Relaxed surfaces of KScO2 (R-3m)

Miller indices refer to the conventional cell with roughly a = 3.2 Å, c = 18.3 Å. A slab's termination, or an adsorbate's site, needn't be the most stable one. Unless it was free, the lattice is the bulk crystal's, which may come from another functional.

A (10-14) slab (7 K, 14 O and 7 Sc atoms), relaxed in r2SCAN:
28
Lattice="3.2134 0 0 0 7.1432 0 0 0 30.2848" pbc="T T F"
K 1.607 2.733 7.657
O 0 5.001 7.872
O 0 0.608 8.24
Sc 1.607 6.283 8.185
O 1.607 6.411 10.195
Sc 0 0.732 10.371
K 0 4.192 10.37
O 1.607 2.091 10.6
O 0 0.729 12.529
K 1.607 5.699 12.749
Sc 1.607 2.127 12.773
O 0 3.535 12.998
O 1.607 2.16 14.912
K 0 0 15.142
Sc 0 3.572 15.142
O 1.607 4.983 15.372
O 0 3.608 17.287
K 1.607 1.444 17.536
Sc 1.607 5.016 17.512
O 0 6.415 17.756
O 1.607 5.052 19.684
K 0 2.952 19.915
Sc 0 6.411 19.914
O 1.607 0.732 20.09
O 0 6.535 22.044
Sc 1.607 0.86 22.1
O 0 2.142 22.413
K 1.607 4.41 22.628

A (10-11) slab (12 K, 24 O and 12 Sc atoms), relaxed in r2SCAN:
48
Lattice="6.3796 0 0 1.6185 6.2196 0 0 0 32.0676" pbc="T T F"
K 2.407 6.016 7.076
O 2.571 0.945 8.406
O 3.384 4.147 8.423
Sc 3.857 2.321 9.254
Sc 4.748 5.402 9.323
O 4.77 0.431 9.92
O 5.54 3.525 9.954
K 0.74 1.489 10.289
K 1.549 4.557 10.314
O 3.19 2.483 11.154
O 4.018 5.602 11.184
Sc 4.024 0.62 11.932
Sc 4.823 3.719 11.935
O 5.564 1.873 12.661
O 6.375 4.982 12.658
K 1.606 2.9 13.227
K 2.418 6.014 13.224
O 3.233 0.821 13.905
O 4.037 3.928 13.912
Sc 4.803 2.07 14.67
Sc 5.613 5.18 14.665
O 5.574 0.209 15.411
O 6.385 3.319 15.409
K 1.619 1.238 16.033
K 2.427 4.35 16.035
O 4.041 2.268 16.659
O 4.851 5.379 16.657
Sc 4.813 0.407 17.402
Sc 5.623 3.518 17.397
O 6.389 1.66 18.155
O 7.193 4.767 18.162
K 2.44 2.688 18.84
K 3.247 5.793 18.843
O 4.051 0.606 19.41
O 4.862 3.715 19.406
Sc 5.603 1.869 20.132
Sc 6.402 4.968 20.135
O 0.856 3.105 20.913
O 1.647 6.205 20.884
K 2.498 1.031 21.753
K 3.306 4.098 21.779
O 4.886 2.063 22.113
O 5.656 5.157 22.148
Sc 5.678 0.186 22.744
Sc 6.569 3.267 22.814
O 0.662 1.441 23.644
O 1.475 4.643 23.661
K 3.258 5.791 24.991

A (10-17) slab (14 K, 28 O and 14 Sc atoms), relaxed in r2SCAN:
56
Lattice="6.4267 0 0 -1.6067 8.9118 0 0 0 28.9022" pbc="T T F"
K 4.822 8.373 7.57
O -0.038 6.776 8.63
O 3.252 6.778 8.63
Sc 1.607 5.443 8.932
O 0.013 4.057 9.006
O 3.199 4.069 9.016
Sc 4.821 5.363 9.008
K 1.638 1.981 9.499
K 4.784 1.957 9.508
O -0.001 0.013 10.392
O 3.214 0.017 10.489
Sc 3.205 7.549 10.61
Sc 0.009 7.552 10.608
O 1.606 6.098 10.838
O 4.821 6.079 10.887
K 0.014 4.015 11.644
K 3.2 4.021 11.651
O 1.605 2.038 12.379
O 4.821 2.042 12.372
Sc 0 0.634 12.524
Sc 3.213 0.627 12.528
O -0.01 8.127 12.677
O 3.224 8.126 12.68
K 1.604 6.097 13.499
K 4.822 6.099 13.506
O 0.002 4.06 14.322
O 3.211 4.057 14.308
Sc 4.819 2.643 14.448
Sc 1.608 2.638 14.455
O -0.002 1.222 14.581
O 3.216 1.225 14.594
K -0.002 8.094 15.396
K 3.216 8.097 15.403
O 1.596 6.068 16.222
O 4.83 6.067 16.226
Sc 0 4.648 16.378
Sc 3.214 4.654 16.375
O 1.605 3.24 16.53
O 4.821 3.244 16.523
K -0.014 1.267 17.258
K 3.227 1.261 17.251
O -0.001 8.114 18.016
O 3.214 8.095 18.065
Sc 1.615 6.645 18.293
Sc 4.811 6.642 18.294
O 3.213 5.265 18.413
O 0.001 5.269 18.51
K 1.642 3.324 19.394
K 4.789 3.301 19.404
O -0.013 1.225 19.896
O 3.227 1.212 19.886
Sc -0.001 8.83 19.894
Sc 3.213 8.751 19.97
O 1.568 7.415 20.272
O 4.858 7.418 20.272
K -0.002 5.82 21.332
